Relaxed structures from a DFT study of S on O's site in SnO2 (P42/mnm)

They can include metastable forms, forms that only their symmetry keeps from distorting, and reference structures, such as a clean host or a free molecule. Many lattices were held, and may come from another functional. Learned potentials proposed many of the starting structures, and made any amorphous part.

A supercell with the defect (79 O, 1 S and 40 Sn atoms), relaxed in r2SCAN:
120
Lattice="9.5191 -4.7596 -6.4013 -4.7596 -9.5191 6.4013 -9.5191 4.7596 -6.4013" pbc="T T T"
O 0.803 -1.054 -11.178
O 1.502 -3.307 -9.591
O -1.492 -1.468 -9.603
Sn 0 -0.011 -9.603
O -3.328 1.459 -9.6
O -3.818 -5.666 -8.015
O -0.908 -3.82 -8.015
O 3.847 -3.819 -8
Sn -2.385 -2.38 -7.998
Sn 2.407 -2.355 -8.004
O -3.844 -0.928 -7.999
O 0.922 -0.932 -8
O -5.686 0.932 -8
S -3.088 -8.402 -6.402
O 3.294 -6.207 -6.401
O -1.418 -6.129 -6.401
Sn -4.752 -4.77 -6.401
Sn 4.751 -4.769 -6.401
Sn 0.04 -4.716 -6.401
O -3.3 -3.311 -6.401
O 1.485 -3.282 -6.401
O 6.215 -3.327 -6.401
O -6.202 -1.456 -6.401
O -1.458 -1.462 -6.401
Sn -4.765 0.003 -6.401
Sn -0.012 -0.012 -6.401
O -3.301 1.435 -6.401
O -8.054 1.452 -6.401
O -5.764 -8.662 -4.781
O 3.825 -8.605 -4.798
Sn -7.15 -7.155 -4.802
Sn 7.067 -7.205 -4.769
Sn 2.379 -7.138 -4.795
O -3.819 -5.666 -4.787
O 0.93 -5.676 -4.79
O 5.658 -5.707 -4.796
O -5.693 -3.85 -4.813
O -0.908 -3.819 -4.788
O 3.847 -3.819 -4.803
Sn -7.127 -2.372 -4.806
Sn -2.385 -2.38 -4.804
Sn 2.407 -2.355 -4.798
O -8.575 -0.906 -4.809
O -3.844 -0.928 -4.803
O 0.922 -0.932 -4.802
O -5.686 0.932 -4.804
Sn -7.139 2.389 -4.806
O -0.779 -8.494 -4.75
Sn -2.265 -7.014 -4.708
O -10.943 -1.396 -3.287
O -1.457 -10.94 -3.216
Sn 0.037 -9.519 -3.194
Sn 4.729 -9.537 -3.199
O -3.282 -8.062 -3.187
O 1.496 -8.071 -3.18
O 6.185 -8.094 -3.171
O -6.221 -6.24 -3.206
O 3.307 -6.209 -3.199
Sn -9.482 -4.759 -3.208
Sn -4.79 -4.778 -3.202
Sn 4.753 -4.758 -3.198
Sn 0.041 -4.718 -3.188
O -8.023 -3.312 -3.222
O -3.334 -3.334 -3.23
O 1.502 -3.307 -3.212
O -1.492 -1.468 -3.2
O -6.212 -1.45 -3.202
Sn -9.478 0.042 -3.214
Sn -4.766 0.001 -3.204
Sn 0 -0.011 -3.2
O -3.328 1.459 -3.203
O -1.424 -6.156 -3.115
O -10.297 -3.733 -1.652
Sn -11.784 -2.254 -1.693
Sn 2.369 -11.914 -1.599
O 0.933 -10.449 -1.588
O -5.69 -8.607 -1.605
O -0.91 -8.587 -1.599
O 3.826 -8.61 -1.589
Sn -7.152 -7.157 -1.601
Sn -2.392 -7.156 -1.58
Sn 2.393 -7.131 -1.595
O -8.586 -5.692 -1.592
O -3.852 -5.702 -1.604
O 0.944 -5.665 -1.592
O -5.694 -3.845 -1.603
O -0.924 -3.822 -1.595
Sn -7.14 -2.378 -1.606
Sn -2.452 -2.445 -1.632
Sn 2.38 -2.37 -1.595
O 0.803 -1.054 -1.625
O -8.589 -0.916 -1.611
O -3.862 -0.947 -1.605
O -1.442 -10.952 0
O 3.328 -11.011 0
Sn 0.011 -9.499 0
O -3.314 -8.084 0
O 1.46 -8.05 0
O -10.951 -6.21 0
O -6.221 -6.243 0
O -1.462 -6.216 0
Sn -4.788 -4.791 0
Sn -0.003 -4.757 0
Sn -9.512 -4.726 0
O -3.345 -3.357 0
O -8.032 -3.306 0
O -1.608 -1.556 0
Sn -0.24 -0.179 0
O 0.932 -10.449 1.589
O -5.69 -8.607 1.604
O -0.909 -8.587 1.599
Sn -7.152 -7.157 1.6
Sn -2.392 -7.156 1.58
O -8.586 -5.692 1.592
O -3.852 -5.702 1.604
O -0.924 -3.822 1.595
O -1.457 -10.939 3.216
O -3.281 -8.062 3.187
O -6.221 -6.24 3.206
O -5.764 -8.662 4.781
